Relaxed structures: amorphous Mg0.7Be0.3O1 on GaN

The learned potential PET-MAD made the insulator by melting and quenching. DFT then relaxed each cell, the stacks only partly.

A periodic stack with two interfaces, and hydrogen caps where the channel is cut (Be22Ga120H18Mg51N120O82), relaxed in r2SCAN:
413
Lattice="9.5674 5.5237 0 -9.5674 5.5237 0 0 0 46.0313" pbc="T T T"
Ga -4.782 2.786 0.016
Ga -3.171 5.562 0.015
Ga -1.599 8.266 -0.001
Ga 1.586 8.265 0.006
Ga -0.02 10.999 0.021
Ga 3.177 5.519 0.051
Ga -6.333 5.582 0.084
Ga -4.74 8.27 0.081
N 0.02 1.827 0.557
N -3.175 1.873 0.647
N -7.952 4.612 0.618
N -1.579 4.607 0.615
N 4.801 4.612 0.625
N -0.006 7.347 0.631
N 3.192 7.366 0.649
N -1.609 10.114 0.642
N 3.217 1.876 0.712
N -4.758 4.627 0.658
N 1.605 4.583 0.682
N -3.161 7.375 0.699
Ga -3.186 1.846 2.586
Ga 0.001 1.842 2.561
Ga 3.191 1.85 2.63
Ga -7.971 4.603 2.589
Ga -4.776 4.605 2.602
Ga -1.592 4.602 2.575
Ga 1.594 4.601 2.608
Ga 4.788 4.606 2.588
Ga 7.966 4.599 2.592
Ga -3.183 7.365 2.622
Ga -0.003 7.36 2.585
Ga 3.19 7.366 2.596
N 0 0 3.237
N -4.784 2.762 3.237
N -1.595 2.762 3.237
N 1.595 2.762 3.237
N 4.784 2.762 3.237
N -6.378 5.524 3.237
N -3.189 5.524 3.237
N 0 5.524 3.237
N 3.189 5.524 3.237
N 6.378 5.524 3.237
N -1.595 8.286 3.237
N 1.595 8.286 3.237
Ga 0 0 5.194
Ga -4.784 2.762 5.194
Ga -1.595 2.762 5.194
Ga 1.595 2.762 5.194
Ga 4.784 2.762 5.194
Ga -6.378 5.524 5.194
Ga -3.189 5.524 5.194
Ga 0 5.524 5.194
Ga 3.189 5.524 5.194
Ga 6.378 5.524 5.194
Ga -1.595 8.286 5.194
Ga 1.595 8.286 5.194
N -3.189 1.841 5.835
N 0 1.841 5.835
N 3.189 1.841 5.835
N -7.973 4.603 5.835
N -4.784 4.603 5.835
N -1.595 4.603 5.835
N 1.595 4.603 5.835
N 4.784 4.603 5.835
N 7.973 4.603 5.835
N -3.189 7.365 5.835
N 0 7.365 5.835
N 3.189 7.365 5.835
Ga -3.189 1.841 7.792
Ga 0 1.841 7.792
Ga 3.189 1.841 7.792
Ga -7.973 4.603 7.792
Ga -4.784 4.603 7.792
Ga -1.595 4.603 7.792
Ga 1.595 4.603 7.792
Ga 4.784 4.603 7.792
Ga 7.973 4.603 7.792
Ga -3.189 7.365 7.792
Ga 0 7.365 7.792
Ga 3.189 7.365 7.792
N 0 0 8.432
N -4.784 2.762 8.432
N -1.595 2.762 8.432
N 1.595 2.762 8.432
N 4.784 2.762 8.432
N -6.378 5.524 8.432
N -3.189 5.524 8.432
N 0 5.524 8.432
N 3.189 5.524 8.432
N 6.378 5.524 8.432
N -1.595 8.286 8.432
N 1.595 8.286 8.432
Ga 0 0 10.389
Ga -4.784 2.762 10.389
Ga -1.595 2.762 10.389
Ga 1.595 2.762 10.389
Ga 4.784 2.762 10.389
Ga -6.378 5.524 10.389
Ga -3.189 5.524 10.389
Ga 0 5.524 10.389
Ga 3.189 5.524 10.389
Ga 6.378 5.524 10.389
Ga -1.595 8.286 10.389
Ga 1.595 8.286 10.389
N -3.189 1.841 11.029
N 0 1.841 11.029
N 3.189 1.841 11.029
N -7.973 4.603 11.029
N -4.784 4.603 11.029
N -1.595 4.603 11.029
N 1.595 4.603 11.029
N 4.784 4.603 11.029
N 7.973 4.603 11.029
N -3.189 7.365 11.029
N 0 7.365 11.029
N 3.189 7.365 11.029
H -3.189 1.841 12.049
H 0 1.841 12.049
H 3.189 1.841 12.049
H -7.973 4.603 12.049
H -1.595 4.603 12.049
H 4.784 4.603 12.049
H -3.189 7.365 12.049
H 0 7.365 12.049
H 3.189 7.365 12.049
H -3.189 1.841 16.009
H 0 1.841 16.009
H 3.189 1.841 16.009
H -7.973 4.603 16.009
H -1.595 4.603 16.009
H 4.784 4.603 16.009
H -3.189 7.365 16.009
H 0 7.365 16.009
H 3.189 7.365 16.009
N -3.189 1.841 17.029
N 0 1.841 17.029
N 3.189 1.841 17.029
N -7.973 4.603 17.029
N -4.784 4.603 17.029
N -1.595 4.603 17.029
N 1.595 4.603 17.029
N 4.784 4.603 17.029
N 7.973 4.603 17.029
N -3.189 7.365 17.029
N 0 7.365 17.029
N 3.189 7.365 17.029
Ga 0 0 17.669
Ga -4.784 2.762 17.669
Ga -1.595 2.762 17.669
Ga 1.595 2.762 17.669
Ga 4.784 2.762 17.669
Ga -6.378 5.524 17.669
Ga -3.189 5.524 17.669
Ga 0 5.524 17.669
Ga 3.189 5.524 17.669
Ga 6.378 5.524 17.669
Ga -1.595 8.286 17.669
Ga 1.595 8.286 17.669
N 0 0 19.626
N -4.784 2.762 19.626
N -1.595 2.762 19.626
N 1.595 2.762 19.626
N 4.784 2.762 19.626
N -6.378 5.524 19.626
N -3.189 5.524 19.626
N 0 5.524 19.626
N 3.189 5.524 19.626
N 6.378 5.524 19.626
N -1.595 8.286 19.626
N 1.595 8.286 19.626
Ga -3.189 1.841 20.266
Ga 0 1.841 20.266
Ga 3.189 1.841 20.266
Ga -7.973 4.603 20.266
Ga -4.784 4.603 20.266
Ga -1.595 4.603 20.266
Ga 1.595 4.603 20.266
Ga 4.784 4.603 20.266
Ga 7.973 4.603 20.266
Ga -3.189 7.365 20.266
Ga 0 7.365 20.266
Ga 3.189 7.365 20.266
N -3.189 1.841 22.223
N 0 1.841 22.223
N 3.189 1.841 22.223
N -7.973 4.603 22.223
N -4.784 4.603 22.223
N -1.595 4.603 22.223
N 1.595 4.603 22.223
N 4.784 4.603 22.223
N 7.973 4.603 22.223
N -3.189 7.365 22.223
N 0 7.365 22.223
N 3.189 7.365 22.223
Ga 0 0 22.863
Ga -4.784 2.762 22.863
Ga -1.595 2.762 22.863
Ga 1.595 2.762 22.863
Ga 4.784 2.762 22.863
Ga -6.378 5.524 22.863
Ga -3.189 5.524 22.863
Ga 0 5.524 22.863
Ga 3.189 5.524 22.863
Ga 6.378 5.524 22.863
Ga -1.595 8.286 22.863
Ga 1.595 8.286 22.863
N 0 0 24.82
N -4.784 2.762 24.82
N -1.595 2.762 24.82
N 1.595 2.762 24.82
N 4.784 2.762 24.82
N -6.378 5.524 24.82
N -3.189 5.524 24.82
N 0 5.524 24.82
N 3.189 5.524 24.82
N 6.378 5.524 24.82
N -1.595 8.286 24.82
N 1.595 8.286 24.82
Ga -1.595 4.602 25.442
Ga 0.002 7.354 25.447
Ga 3.195 7.356 25.433
Ga -3.187 1.845 25.453
Ga 0.004 1.84 25.495
Ga 3.187 1.85 25.502
Ga -7.977 4.611 25.46
Ga -4.786 4.606 25.459
Ga 1.597 4.594 25.483
Ga 4.78 4.597 25.478
Ga 7.976 4.605 25.481
Ga -3.204 7.371 25.46
N -3.188 1.856 27.394
N -4.787 4.608 27.406
N -1.603 4.601 27.368
N 1.587 4.568 27.439
N 4.773 4.596 27.414
N 0.012 7.319 27.395
N 3.205 7.344 27.351
N -3.222 7.377 27.399
N 1.572 10.127 27.402
N -0.013 1.826 27.463
N 3.17 1.852 27.46
N -1.595 10.107 27.457
Ga 1.618 8.268 27.942
Ga -1.614 2.781 28.046
Ga -6.398 5.519 28.049
Ga -3.183 5.534 27.992
Ga -0.015 5.47 28.029
Ga 6.349 5.544 28.019
Ga -1.594 8.228 27.975
Ga 4.772 8.276 27.985
Ga 3.181 5.524 28.064
Ga 0.003 11.033 28.121
Ga 1.571 2.742 28.16
Ga 4.772 2.771 28.16
O -3.074 5.594 29.839
O -1.507 8.017 29.838
O 1.767 8.206 29.765
O 4.651 8.336 29.848
O -1.622 2.927 29.892
O -0.089 5.324 29.918
O -6.406 5.484 29.877
O 3.13 5.563 29.891
O 6.349 5.623 29.855
O 4.664 2.877 29.99
O -0.065 10.97 30.011
O 1.454 2.729 30.058
Be 3.199 8.025 30.442
Be -2.239 6.732 30.475
Mg -1.754 9.982 30.512
Be -1.054 4.212 30.622
Mg -4.701 4.721 30.62
Mg 4.734 4.771 30.739
Mg 0.281 7.242 30.73
Mg 3.118 1.816 30.839
Mg 1.656 4.631 30.795
Mg -0.27 1.765 30.932
Mg 6.127 7.417 30.986
Mg 1.59 10.062 30.984
O 3.033 8.687 31.84
O -1.757 6.54 31.925
O -4.784 6.225 32.05
O -0.748 3.865 32.141
O -2.782 9.426 32.092
O -1.811 1.371 32.22
O 1.465 6.201 32.19
O 4.859 6.252 32.226
O 0.444 8.711 32.154
O -7.451 6.112 32.292
O 3.482 3.548 32.388
O -3.533 3.51 32.461
Mg -4.236 8.136 32.489
Be 1.793 7.924 32.653
Be -6.029 5.782 32.809
Mg -1.373 8.303 32.834
Be -1.96 2.855 32.868
Mg -3.126 5.413 32.886
Mg 6.489 5.588 33.036
Mg 3.224 5.634 33.054
Mg -0.225 5.647 33.2
Mg -5.405 3.235 33.415
Mg 2.845 3.134 34.235
O -5.919 5.137 34.195
Mg -7.936 5.759 34.172
O 2.399 7.851 34.193
O -0.774 7.255 34.295
O -3.522 7.655 34.309
Be -0.047 3.126 34.417
O -1.572 2.729 34.519
O 1.115 2.137 34.644
O 0.014 4.58 34.844
O -2.651 5.322 34.773
O 3.116 4.969 34.876
O 6.7 5.268 34.906
Be -2.124 6.837 35.002
O 0.167 10.324 34.996
Mg 0.594 8.298 35.095
Mg -1.265 0.837 35.198
Be -1.626 4.283 35.364
Mg -4.66 6.189 35.417
Mg -3.072 8.965 35.719
Mg 2.693 6.704 35.777
O 3.627 2.247 36.039
Mg 5.935 6.079 36.538
O -2.048 7.434 36.519
Be 0.388 10.432 36.514
Mg 1.694 2.191 36.572
Mg 3.756 4.237 36.58
Mg 0.408 5.076 36.711
O 0.918 7.023 36.715
O -1.468 4.368 36.981
O 4.171 6.616 36.954
O -8.266 5.935 37.131
O 7.754 6.517 37.155
O 5.657 4.266 37.301
O -4.479 5.563 37.285
Be -0.691 7.726 37.347
O 1.921 3.972 37.41
O -0.226 9.318 37.398
Mg -2.581 5.907 37.776
Mg -2.04 2.785 37.98
Mg -5.6 6.915 38.117
Mg 7.903 4.854 38.317
Mg -5.189 4.166 38.524
Be 4.329 7.116 38.496
O -0.787 6.967 38.742
O -3.884 2.636 38.759
Mg -8.248 4.834 38.77
Be 5.343 4.123 38.87
Mg 1.22 7.317 38.856
O 3.118 8.1 38.912
O 4.164 3.021 39.231
Mg 2.728 4.429 39.151
O -6.487 5.601 39.335
O 4.428 5.646 39.417
O -1.228 3.231 39.718
O -2.813 9.36 39.66
O 9.136 5.441 39.782
O 1.268 5.479 39.797
O -2.853 5.767 39.767
Mg -0.749 5.149 39.883
O 0.987 8.91 40.135
Mg -1.963 7.584 40.277
Mg -0.487 1.688 40.51
Mg -3.098 2.914 40.578
Be -0.087 9.758 40.712
Be 4.609 5.925 40.949
Mg 2.777 8.341 40.869
Mg 4.823 2.802 41.106
Mg -6.906 6.025 41.165
Mg 7.043 4.981 41.26
Be 1.53 5.543 41.308
Be -2.853 5.7 41.337
O -2.098 1.35 41.717
O 5.122 4.663 41.733
O -1.086 5.957 41.737
O 4.584 7.287 41.689
O 0.875 1.517 41.916
O -3.361 7.192 41.948
O -3.244 4.27 42.022
O 1.822 6.887 41.963
O -0.955 9.458 41.968
O 1.664 4.238 42.132
O -6.536 4.357 42.109
O 3.335 2.064 42.155
Be 1.861 2.696 42.351
Mg 0.134 7.04 43.004
Mg -0.67 1.331 43.168
Mg -4.819 4.653 43.2
Mg -1.608 4.664 43.248
Mg 6.131 7.456 43.161
Mg 3.165 7.317 43.328
Be -3.218 7.283 43.532
Be -1.041 9.507 43.498
Mg -7.785 4.626 43.569
Mg 4.791 4.558 43.606
Be 1.727 4.569 43.688
Be -6.112 7.43 43.739
O -1.641 2.782 44.114
O -1.68 8.225 44.146
O -4.889 2.877 44.218
O 2.045 2.897 44.202
O 0.258 5.303 44.182
O 3.089 5.441 44.212
O 6.295 5.671 44.183
O -3.129 5.787 44.215
O -4.654 8.143 44.225
O 1.521 8.291 44.201
O -0.137 10.702 44.159
O -6.312 5.867 44.279
Ga -1.596 2.777 45.971
Ga 1.649 2.762 46.026
Ga 0.04 5.498 46.02
Ga 6.396 5.57 46.006

A periodic stack with two interfaces, and hydrogen caps where the channel is cut (Be22Ga120H18Mg51N120O82), relaxed in r2SCAN:
413
Lattice="9.5674 5.5237 0 -9.5674 5.5237 0 0 0 45.9809" pbc="T T T"
Ga -1.597 2.785 0.024
Ga -6.381 5.512 0.015
Ga 6.35 5.503 0.048
Ga 1.507 8.295 0.011
Ga -4.801 2.831 0.113
Ga -3.25 5.527 0.053
Ga 3.193 5.538 0.05
N -0.008 1.865 0.647
N 3.16 1.873 0.584
N -1.619 4.617 0.635
N 7.983 4.618 0.575
N 1.555 4.67 0.615
N -3.218 7.411 0.594
N 3.159 7.398 0.637
N 6.365 7.368 0.629
N 1.547 10.152 0.603
N 4.769 4.601 0.682
N -0.054 7.384 0.693
N -4.823 4.631 0.752
Ga -3.187 1.841 2.597
Ga 0.002 1.84 2.59
Ga 3.19 1.849 2.559
Ga -7.982 4.607 2.57
Ga -4.789 4.611 2.648
Ga -1.594 4.607 2.584
Ga 1.584 4.614 2.578
Ga 4.782 4.597 2.607
Ga -3.193 7.379 2.561
Ga -0.009 7.365 2.604
Ga 3.181 7.369 2.593
Ga -1.585 10.124 2.562
N 0 0 3.237
N -4.784 2.762 3.237
N -1.595 2.762 3.237
N 1.595 2.762 3.237
N 4.784 2.762 3.237
N -6.378 5.524 3.237
N -3.189 5.524 3.237
N 0 5.524 3.237
N 3.189 5.524 3.237
N 6.378 5.524 3.237
N -1.595 8.286 3.237
N 1.595 8.286 3.237
Ga 0 0 5.194
Ga -4.784 2.762 5.194
Ga -1.595 2.762 5.194
Ga 1.595 2.762 5.194
Ga 4.784 2.762 5.194
Ga -6.378 5.524 5.194
Ga -3.189 5.524 5.194
Ga 0 5.524 5.194
Ga 3.189 5.524 5.194
Ga 6.378 5.524 5.194
Ga -1.595 8.286 5.194
Ga 1.595 8.286 5.194
N -3.189 1.841 5.835
N 0 1.841 5.835
N 3.189 1.841 5.835
N -7.973 4.603 5.835
N -4.784 4.603 5.835
N -1.595 4.603 5.835
N 1.595 4.603 5.835
N 4.784 4.603 5.835
N 7.973 4.603 5.835
N -3.189 7.365 5.835
N 0 7.365 5.835
N 3.189 7.365 5.835
Ga -3.189 1.841 7.791
Ga 0 1.841 7.791
Ga 3.189 1.841 7.791
Ga -7.973 4.603 7.791
Ga -4.784 4.603 7.791
Ga -1.595 4.603 7.791
Ga 1.595 4.603 7.791
Ga 4.784 4.603 7.791
Ga 7.973 4.603 7.791
Ga -3.189 7.365 7.791
Ga 0 7.365 7.791
Ga 3.189 7.365 7.791
N 0 0 8.432
N -4.784 2.762 8.432
N -1.595 2.762 8.432
N 1.595 2.762 8.432
N 4.784 2.762 8.432
N -6.378 5.524 8.432
N -3.189 5.524 8.432
N 0 5.524 8.432
N 3.189 5.524 8.432
N 6.378 5.524 8.432
N -1.595 8.286 8.432
N 1.595 8.286 8.432
Ga 0 0 10.389
Ga -4.784 2.762 10.389
Ga -1.595 2.762 10.389
Ga 1.595 2.762 10.389
Ga 4.784 2.762 10.389
Ga -6.378 5.524 10.389
Ga -3.189 5.524 10.389
Ga 0 5.524 10.389
Ga 3.189 5.524 10.389
Ga 6.378 5.524 10.389
Ga -1.595 8.286 10.389
Ga 1.595 8.286 10.389
N -3.189 1.841 11.029
N 0 1.841 11.029
N 3.189 1.841 11.029
N -7.973 4.603 11.029
N -4.784 4.603 11.029
N -1.595 4.603 11.029
N 1.595 4.603 11.029
N 4.784 4.603 11.029
N 7.973 4.603 11.029
N -3.189 7.365 11.029
N 0 7.365 11.029
N 3.189 7.365 11.029
H -3.189 1.841 12.049
H 0 1.841 12.049
H 3.189 1.841 12.049
H -7.973 4.603 12.049
H -1.595 4.603 12.049
H 4.784 4.603 12.049
H -3.189 7.365 12.049
H 0 7.365 12.049
H 3.189 7.365 12.049
H -3.189 1.841 16.009
H 0 1.841 16.009
H 3.189 1.841 16.009
H -7.973 4.603 16.009
H -1.595 4.603 16.009
H 4.784 4.603 16.009
H -3.189 7.365 16.009
H 0 7.365 16.009
H 3.189 7.365 16.009
N -3.189 1.841 17.029
N 0 1.841 17.029
N 3.189 1.841 17.029
N -7.973 4.603 17.029
N -4.784 4.603 17.029
N -1.595 4.603 17.029
N 1.595 4.603 17.029
N 4.784 4.603 17.029
N 7.973 4.603 17.029
N -3.189 7.365 17.029
N 0 7.365 17.029
N 3.189 7.365 17.029
Ga 0 0 17.669
Ga -4.784 2.762 17.669
Ga -1.595 2.762 17.669
Ga 1.595 2.762 17.669
Ga 4.784 2.762 17.669
Ga -6.378 5.524 17.669
Ga -3.189 5.524 17.669
Ga 0 5.524 17.669
Ga 3.189 5.524 17.669
Ga 6.378 5.524 17.669
Ga -1.595 8.286 17.669
Ga 1.595 8.286 17.669
N 0 0 19.626
N -4.784 2.762 19.626
N -1.595 2.762 19.626
N 1.595 2.762 19.626
N 4.784 2.762 19.626
N -6.378 5.524 19.626
N -3.189 5.524 19.626
N 0 5.524 19.626
N 3.189 5.524 19.626
N 6.378 5.524 19.626
N -1.595 8.286 19.626
N 1.595 8.286 19.626
Ga -3.189 1.841 20.266
Ga 0 1.841 20.266
Ga 3.189 1.841 20.266
Ga -7.973 4.603 20.266
Ga -4.784 4.603 20.266
Ga -1.595 4.603 20.266
Ga 1.595 4.603 20.266
Ga 4.784 4.603 20.266
Ga 7.973 4.603 20.266
Ga -3.189 7.365 20.266
Ga 0 7.365 20.266
Ga 3.189 7.365 20.266
N -3.189 1.841 22.223
N 0 1.841 22.223
N 3.189 1.841 22.223
N -7.973 4.603 22.223
N -4.784 4.603 22.223
N -1.595 4.603 22.223
N 1.595 4.603 22.223
N 4.784 4.603 22.223
N 7.973 4.603 22.223
N -3.189 7.365 22.223
N 0 7.365 22.223
N 3.189 7.365 22.223
Ga 0 0 22.863
Ga -4.784 2.762 22.863
Ga -1.595 2.762 22.863
Ga 1.595 2.762 22.863
Ga 4.784 2.762 22.863
Ga -6.378 5.524 22.863
Ga -3.189 5.524 22.863
Ga 0 5.524 22.863
Ga 3.189 5.524 22.863
Ga 6.378 5.524 22.863
Ga -1.595 8.286 22.863
Ga 1.595 8.286 22.863
N 0 0 24.82
N -4.784 2.762 24.82
N -1.595 2.762 24.82
N 1.595 2.762 24.82
N 4.784 2.762 24.82
N -6.378 5.524 24.82
N -3.189 5.524 24.82
N 0 5.524 24.82
N 3.189 5.524 24.82
N 6.378 5.524 24.82
N -1.595 8.286 24.82
N 1.595 8.286 24.82
Ga -7.973 4.606 25.443
Ga 7.973 4.613 25.449
Ga -3.187 7.367 25.45
Ga 0.002 1.836 25.48
Ga -4.793 4.596 25.46
Ga -1.59 4.604 25.457
Ga 1.59 4.605 25.45
Ga 4.807 4.596 25.502
Ga -6.365 7.367 25.503
Ga 0.002 7.356 25.471
Ga 3.197 7.356 25.46
Ga 6.38 7.355 25.485
N 0.021 1.815 27.445
N -4.808 4.568 27.414
N -1.588 4.602 27.406
N 1.588 4.595 27.381
N -3.145 7.341 27.384
N 0.028 7.327 27.439
N 3.223 7.304 27.41
N 6.397 7.335 27.439
N -1.557 10.137 27.365
N 1.616 10.108 27.372
N 4.871 4.564 27.481
N -6.323 7.36 27.503
Ga -1.584 2.763 28.041
Ga 3.219 5.435 28.024
Ga -3.209 5.501 27.97
Ga -1.573 8.315 27.988
Ga 1.646 8.269 27.975
Ga 1.605 2.781 28.057
Ga -6.395 5.489 28.076
Ga 0.011 5.474 28.085
Ga 4.8 8.245 28.055
Ga -4.675 8.253 28.146
Ga 0.031 11 28.055
Ga 6.476 5.502 28.182
O 3.163 5.286 29.837
O -3.427 5.525 29.822
O 1.701 8.33 29.842
O -1.443 8.535 29.803
O -1.621 2.913 29.87
O 1.556 2.929 29.877
O 4.758 8.184 29.922
O 0.153 10.828 29.928
O -6.621 5.334 29.957
O -0.167 5.56 29.987
O 6.949 5.577 29.987
O -4.194 8.073 29.978
Mg 0.005 7.456 30.412
Be -3.286 6.922 30.549
Be 1.593 9.949 30.485
Be -1.369 10.036 30.459
Mg 3.231 7.082 30.604
Be 2.507 4.093 30.72
Mg -0.25 1.747 30.807
Mg -3.09 1.947 30.8
Mg 2.57 1.539 30.926
Mg -4.976 4.49 30.881
Mg -1.994 4.632 30.869
Be 4.926 3.413 31.202
Be 0.421 4.987 31.362
O 3.495 3.134 31.583
O 1.791 4.869 31.996
O -2.74 6.621 31.983
O 1.535 9.682 32.048
O -1.116 9.793 32.104
O 1.132 1.677 32.187
O -3.515 3.699 32.181
O -1.734 1.549 32.25
O -0.664 4.48 32.325
O 0.26 7.456 32.318
Be 0.173 9.016 32.333
O 5.618 4.123 32.399
O 3.75 6.819 32.455
O -5.692 5.193 32.742
Mg 7.031 5.399 32.752
Mg 3.756 4.805 33.014
Mg 1.123 3.351 33.247
Mg -2.969 8.143 33.198
Mg -3.797 5.488 33.343
Mg -1.866 3.22 33.394
Be -7.153 4.47 33.373
Mg -0.907 6.221 33.384
Mg 1.917 7.148 33.37
Mg 4.574 8.352 33.389
Mg -0.004 0.793 33.498
Mg -6.387 6.788 33.785
O -7.891 5.547 34.331
O 2.819 8.665 34.272
O -4.331 7.19 34.404
O -0.281 2.585 34.475
O 2.603 2.976 34.477
O -2.258 4.912 34.62
O -1.593 7.697 34.553
O 7.414 5.591 34.671
O 0.762 6.262 34.819
O 4.123 5.188 34.966
O -4.046 2.762 35.191
Mg 4.332 3.181 35.446
Mg -1.638 9.465 35.478
Mg 5.737 6.244 35.587
Be -0.217 7.352 35.609
Be -0.766 2.014 35.829
Be -3.005 3.879 35.925
Mg -0.441 4.714 35.92
Mg -2.831 6.641 35.87
Mg 2.444 5.658 36.028
Mg -8.342 4.849 36.073
Mg 3.694 8.545 36.066
O 0.074 8.802 36.182
Mg 1.776 2.439 36.318
O -1.678 3.1 36.521
O 0.212 1.067 36.634
O 1.289 4.275 36.791
O -3.654 5.044 36.914
O -0.921 6.472 36.87
O -5.931 7.569 36.942
O -2.851 8.777 36.89
O -6.801 4.346 37.163
O 3.288 7.04 37.347
O 5.537 5.607 37.42
Mg -5.457 5.688 37.49
Be 6.017 4.245 37.85
Mg -1.111 8.334 37.878
Be 4.426 6.326 38.219
Mg -0.968 2.822 38.302
Be -0.575 6.094 38.443
Mg 1.86 8.447 38.364
Mg 0.091 0.524 38.645
Mg 1.36 4.415 38.73
Mg 4.11 2.535 38.752
O 0.06 9.609 38.802
Mg -2.997 5.25 38.869
O 0.879 2.358 39.036
O -0.924 4.626 38.977
O 0.892 6.432 39.111
O -1.625 1.275 39.288
O -4.855 6.269 39.303
O -1.718 6.998 39.336
O 5.708 3.807 39.359
O 3.045 3.871 39.642
O 4.578 6.101 39.789
O -3.457 3.718 40.137
Be 4.312 4.557 40.178
Mg 6.854 5.501 40.197
O 2.237 8.755 40.258
Mg -2.677 8.211 40.53
Mg -0.515 5.776 40.735
Mg 0.221 9.007 40.687
Mg -1.922 2.456 40.825
Mg 1.499 2.817 40.835
Mg -5.447 3.264 40.782
Mg 1.922 6.803 40.893
Mg -5.197 6.351 41.207
O -1.599 9.726 41.264
Be 4.79 6.34 41.377
Be -3.324 4.496 41.452
O 1.148 4.705 41.633
O 6.293 6.796 41.697
O 4.548 4.532 41.947
O -1.926 4.942 41.914
O 3.621 7.185 41.879
O 0.129 7.355 41.862
O 3.086 2.129 42.005
O -0.225 2.245 41.983
O -3.745 7.472 41.954
O -4.758 4.658 42.074
Be 4.675 2.859 42.512
Mg -0.353 4.134 42.99
Mg 2.559 4.198 42.969
Mg -2.379 6.535 43.184
Mg -1.633 10.021 43.196
Be -0.489 1.724 43.411
Mg -7.517 6.685 43.402
Be 0.105 7.346 43.482
Mg 6.25 7.392 43.535
Be -4.867 4.722 43.69
Be 4.852 4.799 43.654
Mg 3.16 7.501 43.661
O -0.06 0.305 43.98
O -1.419 8.215 44.046
O -1.571 2.626 44.135
O 1.381 2.921 44.123
O 4.625 3.241 44.073
O 6.272 5.448 44.136
O -0.312 5.807 44.105
O -4.8 2.991 44.235
O -6.293 5.396 44.166
O 3.468 5.577 44.181
O 1.394 7.993 44.191
O -3.579 5.483 44.267
Ga -0.01 0.058 45.897
Ga 4.751 2.791 45.887
Ga -0.06 5.594 45.925
Ga -1.595 8.277 45.914
Ga 1.552 2.837 45.97
